Relaxed structures: Cmcm AgCuS(010) on Pnma CaSnO3(010)

2 cells of AgCuS(010) on 2 of CaSnO3(010), with [001] along [101]; the film is strained by +1.2% and −3.1% in the plane and +0.6% along its normal. The learned potential PET-MAD placed the film on the substrate, for up to three pairs of terminations. DFT then relaxed up to 6 Å on each side of the interface, with the rest of the substrate held and the rest of the film rigid, and the same atoms of each slab alone.

The strained slab of Cmcm AgCuS(010) alone (28 Ag, 28 Cu and 28 S atoms), relaxed in r2SCAN+rVV10:
84
Lattice="5.5101 5.6828 0 -5.5101 5.6828 0 0 0 38.4" pbc="T T F"
S -0.302 0.431 7.641
S -3.062 3.276 7.64
Cu -1.722 1.816 8.639
Cu -4.443 4.689 8.655
Ag 1.014 1.802 9.129
Ag -1.676 4.578 9.126
Ag 3.838 4.742 9.098
Ag 1.062 7.603 9.098
Cu 0.976 4.468 9.833
Cu -1.881 7.21 9.78
S 2.555 3.22 10.47
S -0.225 6.086 10.47
S 3.781 7.45 11.032
S 1.03 10.295 11.036
Cu -0.328 0.371 12.109
Cu -3.078 3.212 12.109
Ag -0.312 3.205 12.39
Ag -3.075 6.044 12.409
Ag 2.473 6.116 12.61
Ag -0.278 8.957 12.613
Cu 2.443 3.226 12.787
Cu -0.315 6.065 12.788
S 1.038 4.613 13.862
S -1.717 7.454 13.862
S -0.342 0.352 14.421
S -3.097 3.193 14.421
Cu -1.72 1.773 15.518
Cu -4.475 4.615 15.518
Ag 1.036 1.774 15.829
Ag -1.719 4.615 15.829
Ag 3.792 4.617 15.834
Ag 1.036 7.458 15.834
Cu 1.037 4.615 16.146
Cu -1.718 7.456 16.146
S 2.415 3.192 17.242
S -0.34 6.033 17.242
S -1.72 1.773 17.801
S -4.475 4.614 17.801
Cu -0.342 0.353 18.898
Cu -3.097 3.194 18.898
Ag -0.341 3.194 19.209
Ag -3.096 6.036 19.209
Ag 2.414 6.037 19.214
Ag -0.341 8.879 19.214
Cu 2.414 3.194 19.526
Cu -0.341 6.036 19.526
S 1.038 4.613 20.622
S -1.717 7.454 20.622
S -0.342 0.352 21.181
S -3.097 3.193 21.181
Cu -1.72 1.773 22.278
Cu -4.475 4.615 22.278
Ag 1.036 1.774 22.589
Ag -1.719 4.615 22.589
Ag 3.792 4.617 22.594
Ag 1.036 7.458 22.594
Cu 1.037 4.615 22.905
Cu -1.718 7.456 22.905
S 2.415 3.192 24.002
S -0.34 6.033 24.002
S -1.72 1.773 24.561
S -4.475 4.614 24.561
Cu 5.166 6.034 25.639
Cu 2.411 8.875 25.639
Ag -0.323 3.226 25.918
Ag 2.395 6.014 25.933
Ag -3.078 6.068 25.918
Ag -0.36 8.856 25.933
Cu 2.413 3.193 26.303
Cu -0.342 6.035 26.303
S 1.038 4.613 27.39
S -1.718 7.455 27.39
S -0.328 0.363 27.977
S -3.083 3.204 27.977
Cu 3.777 7.441 28.728
Cu 1.022 10.282 28.728
Ag 1.062 1.84 29.335
Ag 3.765 4.578 29.329
Ag -1.693 4.681 29.335
Ag 1.01 7.42 29.329
Cu 1.036 4.627 29.764
Cu -1.719 7.468 29.764
S 2.419 3.21 30.8
S -0.336 6.051 30.8

The interface (28 Ag, 20 Ca, 28 Cu, 60 O, 28 S and 20 Sn atoms), relaxed in r2SCAN+rVV10:
184
Lattice="5.5101 5.6828 0 -5.5101 5.6828 0 0 0 57.6" pbc="T T F"
O -1.015 3.949 7.06
O -1.742 6.789 7.061
O 3.768 6.789 7.061
O -1.015 9.632 7.06
Sn -2.663 2.871 7.472
Sn -0.091 5.712 7.472
Sn 5.419 5.712 7.472
Sn -2.663 8.554 7.472
O 1.173 1.613 7.81
O -3.928 4.454 7.811
O 1.582 4.454 7.811
O 1.173 7.296 7.81
Ca 0.101 3.129 9.343
Ca -2.856 5.971 9.343
Ca 2.654 5.971 9.343
Ca 0.101 8.812 9.343
O -2.178 2.624 9.426
O -0.577 5.465 9.426
O 4.933 5.465 9.426
O -2.178 8.307 9.426
O 1.091 1.69 10.93
O -3.847 4.531 10.931
O 1.663 4.531 10.931
O 1.09 7.373 10.93
Sn 0 5.676 11.385
Sn -2.755 8.518 11.384
Sn 2.755 8.518 11.384
Sn 0 11.359 11.385
O -1.087 3.982 11.808
O -1.668 6.824 11.808
O 3.842 6.824 11.808
O -1.087 9.665 11.808
Ca -0.077 2.535 13.354
O 2.185 3.059 13.354
Ca -2.678 5.377 13.354
Ca 2.832 5.377 13.354
O -4.94 5.9 13.354
O 0.57 5.9 13.354
Ca -0.077 8.218 13.354
O 2.185 8.742 13.354
O -1.087 3.982 14.899
O -1.668 6.824 14.899
O 3.842 6.824 14.899
O -1.087 9.665 14.899
Sn 0 0 15.325
Sn -2.755 2.841 15.325
Sn 2.755 2.841 15.325
Sn 0 5.683 15.325
O 1.087 1.7 15.75
O -3.842 4.542 15.75
O 1.668 4.542 15.75
O 1.087 7.383 15.75
O -2.185 2.624 17.296
Ca 0.077 3.147 17.296
O -0.57 5.465 17.296
O 4.94 5.465 17.296
Ca -2.832 5.989 17.296
Ca 2.678 5.989 17.296
O -2.185 8.307 17.296
Ca 0.077 8.83 17.296
O 1.087 1.7 18.842
O -3.842 4.542 18.842
O 1.668 4.542 18.842
O 1.087 7.383 18.842
Sn 0 0 19.268
Sn -2.755 2.841 19.268
Sn 2.755 2.841 19.268
Sn 0 5.683 19.268
O -1.087 3.982 19.693
O -1.668 6.824 19.693
O 3.842 6.824 19.693
O -1.087 9.665 19.693
Ca -0.071 2.536 21.223
O 2.189 3.076 21.235
Ca -2.683 5.37 21.218
Ca 2.823 5.381 21.219
O -4.949 5.904 21.232
O 0.568 5.909 21.244
Ca -0.078 8.216 21.227
O 2.183 8.745 21.238
O -1.058 3.964 22.781
O -1.699 6.791 22.781
O 3.791 6.8 22.791
O -1.065 9.646 22.804
Sn 0.002 0.03 23.207
Sn -2.772 2.866 23.218
Sn 2.73 2.855 23.21
Sn 0.014 5.699 23.23
O 1.024 1.766 23.554
O -3.82 4.588 23.587
O 1.702 4.588 23.639
O 1.046 7.429 23.636
Ca -0.091 3.192 24.973
Ca -2.655 6.006 24.952
Ca 2.842 6.098 25.001
Ca -0.146 8.91 24.968
O -2.295 8.229 25.148
O -2.249 2.659 25.174
O -0.515 5.417 25.191
O 5.061 5.523 25.182
S 3.197 4.536 27.432
S 0.664 7.526 27.366
Cu -0.822 8.851 28.377
Ag -0.835 6.007 28.482
Cu 1.971 6.085 28.457
Ag 4.741 6.01 28.556
Ag 1.953 8.991 28.743
Ag 1.857 3.228 28.897
Cu -0.887 3.133 29.357
Cu -3.571 6.063 29.394
S -2.099 4.712 30.117
S 0.463 1.701 30.167
S -0.856 8.912 30.721
S 1.897 6.085 30.758
Cu 3.302 4.668 31.792
Cu 0.494 7.487 31.803
Ag 0.58 4.663 32.218
Ag 3.221 7.52 32.188
Ag -2.248 7.563 32.192
Ag 0.551 10.265 32.179
Cu 0.485 1.772 32.492
Cu -2.189 4.697 32.458
S -0.851 3.231 33.544
S -3.606 6.072 33.544
S 3.28 4.653 34.103
S 0.525 7.495 34.103
Cu 1.902 6.075 35.2
Cu -0.853 8.916 35.2
Ag 1.903 3.235 35.517
Ag -0.852 6.077 35.517
Ag 4.658 6.075 35.511
Ag 1.903 8.916 35.511
Cu -0.851 3.233 35.828
Cu -3.607 6.075 35.828
S 0.527 1.81 36.924
S -2.228 4.652 36.924
S 1.902 6.074 37.483
S -0.853 8.915 37.483
Cu 3.28 4.654 38.58
Cu 0.525 7.495 38.58
Ag 0.526 4.656 38.896
Ag -2.229 7.497 38.896
Ag 3.281 7.496 38.891
Ag 0.525 10.337 38.891
Cu 0.526 1.813 39.208
Cu -2.229 4.654 39.208
S -0.851 3.231 40.304
S -3.606 6.072 40.304
S 3.28 4.653 40.863
S 0.525 7.495 40.863
Cu 1.902 6.075 41.96
Cu -0.853 8.916 41.96
Ag 1.903 3.235 42.276
Ag -0.852 6.077 42.276
Ag 4.658 6.075 42.271
Ag 1.903 8.916 42.271
Cu -0.851 3.233 42.587
Cu -3.607 6.075 42.587
S 0.527 1.81 43.684
S -2.228 4.652 43.684
S 1.902 6.074 44.243
S -0.853 8.915 44.243
Cu 3.277 4.653 45.321
Cu 0.522 7.494 45.321
Ag 0.506 4.633 45.615
Ag -2.249 7.474 45.615
Ag 3.299 7.528 45.6
Ag 0.544 10.369 45.6
Cu 0.525 1.812 45.985
Cu -2.23 4.653 45.985
S -0.851 3.232 47.073
S -3.606 6.073 47.073
S 3.294 4.664 47.659
S 0.539 7.505 47.659
Cu 1.889 6.059 48.41
Cu -0.866 8.9 48.41
Ag 1.877 3.197 49.011
Ag -0.878 6.038 49.011
Ag 4.684 6.141 49.017
Ag 1.929 8.982 49.017
Cu -0.853 3.246 49.446
Cu -3.608 6.087 49.446
S 0.531 1.828 50.482
S -2.224 4.67 50.482
